Relaxed structures: Ba0.5Sr0.5ZrO3/SrZrO3 on Ba0.5Sr0.5HfO3(001)

Each layer is strained to the substrate's lattice, and an alloy is one ordered cell. In a superlattice, the layers' middles were held while the interfaces relaxed.

Bulk SrZrO3, strained in its (001) plane, started from a⁻a⁻c⁻ tilts (SrZrO3), relaxed in r2SCAN:
{"group": "C2/c", "cell": {"a": 10.047, "b": 5.844, "c": 5.844, "beta": 125.55}, "sites": [["O", "4e", 0, 0.168, 0.25], ["O", "8f", 0.2051, 0.4998, 0.2049], ["Sr", "4e", 0, 0.2606, 0.75], ["Zr", "4d", 0.25, 0.25, 0.5]]}

A superlattice of the two layers (5 Ba, 72 O, 19 Sr and 24 Zr atoms), relaxed in r2SCAN:
120
Lattice="5.844 0 0 0 5.844 0 0 0 49.5777" pbc="T T T"
Zr 0.005 0.009 -0.004
Zr 2.951 2.933 0.002
O 4.235 1.295 0.169
O 4.611 4.169 0.335
O 0.245 0.174 2.094
Sr 0.003 2.808 2.129
O 2.582 2.85 2.089
Ba 2.953 5.781 2.087
O 4.549 4.2 3.889
O 4.24 1.318 4.092
Zr 2.905 2.918 4.179
Zr 5.843 5.824 4.179
O 1.601 4.523 4.267
O 1.278 1.628 4.478
Ba 2.885 0.047 6.27
Sr 5.799 2.981 6.271
O 3.198 3.057 6.268
O 5.647 5.603 6.272
O 1.284 1.638 8.056
Zr 0 0 8.358
O 4.235 1.313 8.362
Zr 2.922 2.922 8.358
O 1.609 4.531 8.354
O 4.56 4.206 8.661
O 0.171 0.257 10.448
O 2.66 2.756 10.448
Sr 0.05 2.868 10.448
Ba 2.963 5.801 10.448
O 4.56 4.206 12.235
Zr 0 0 12.537
O 4.235 1.313 12.533
Zr 2.922 2.922 12.537
O 1.609 4.531 12.542
O 1.284 1.638 12.84
Ba 2.881 0.043 14.627
Sr 5.794 2.976 14.627
O 3.184 3.088 14.627
O 5.673 5.587 14.627
O 1.281 1.633 16.424
Zr 2.907 2.922 16.722
O 1.611 4.531 16.657
Zr 0.002 5.824 16.723
O 4.244 1.32 16.789
O 4.554 4.201 17.013
O 0.238 0.184 18.813
Sr 0.011 2.811 18.779
O 2.596 2.844 18.817
Ba 2.959 5.782 18.82
O 4.617 4.17 20.577
O 4.232 1.292 20.754
Zr 0.008 0.009 20.916
Zr 2.955 2.931 20.91
O 1.316 1.628 21.213
O 1.665 4.571 21.158
Sr 0.035 3.065 22.932
Sr 2.906 0.16 22.961
O 3.341 2.885 22.964
O 5.438 5.696 22.96
O 1.27 1.658 24.676
O 1.669 4.589 24.711
Zr 2.924 2.922 25.014
Zr 0.012 5.833 25.013
O 4.191 1.263 25.302
O 4.581 4.189 25.35
O 0.441 0.117 27.062
Sr 5.811 2.752 27.062
O 2.486 3.018 27.063
Sr 2.965 5.676 27.056
O 4.194 1.267 28.787
O 4.577 4.189 28.787
Zr 0.003 0 29.113
Zr 2.925 2.92 29.113
O 1.273 1.652 29.441
O 1.654 4.575 29.433
Sr 2.885 0.165 31.161
O 3.364 2.817 31.163
Sr 0.039 3.088 31.162
O 5.405 5.738 31.162
O 1.271 1.652 32.888
O 1.651 4.574 32.888
Zr 0 0 33.213
Zr 2.922 2.922 33.213
O 4.193 1.27 33.538
O 4.573 4.192 33.538
O 0.443 0.106 35.259
Sr 5.807 2.755 35.259
O 2.479 3.028 35.259
Sr 2.959 5.677 35.259
O 4.193 1.27 36.979
O 4.573 4.192 36.979
Zr 0 0 37.304
Zr 2.922 2.922 37.304
O 1.271 1.652 37.63
O 1.651 4.574 37.63
Sr 2.885 0.167 39.35
O 3.365 2.816 39.35
Sr 0.037 3.089 39.35
O 5.401 5.738 39.35
O 1.272 1.652 41.066
O 1.652 4.574 41.073
Zr 0.001 0 41.395
Zr 2.923 2.921 41.395
O 4.194 1.269 41.721
O 4.574 4.191 41.722
O 0.443 0.115 43.441
Sr 5.808 2.752 43.441
O 2.479 3.017 43.44
Sr 2.962 5.677 43.446
O 4.578 4.188 45.148
O 4.191 1.263 45.192
Zr 2.921 2.924 45.486
Zr 0.007 5.835 45.486
O 1.27 1.653 45.825
O 1.664 4.584 45.793
Sr 2.9 0.164 47.532
O 3.345 2.876 47.53
O 5.428 5.695 47.534
Sr 0.033 3.068 47.562
O 1.318 1.619 49.274
O 1.659 4.564 49.323
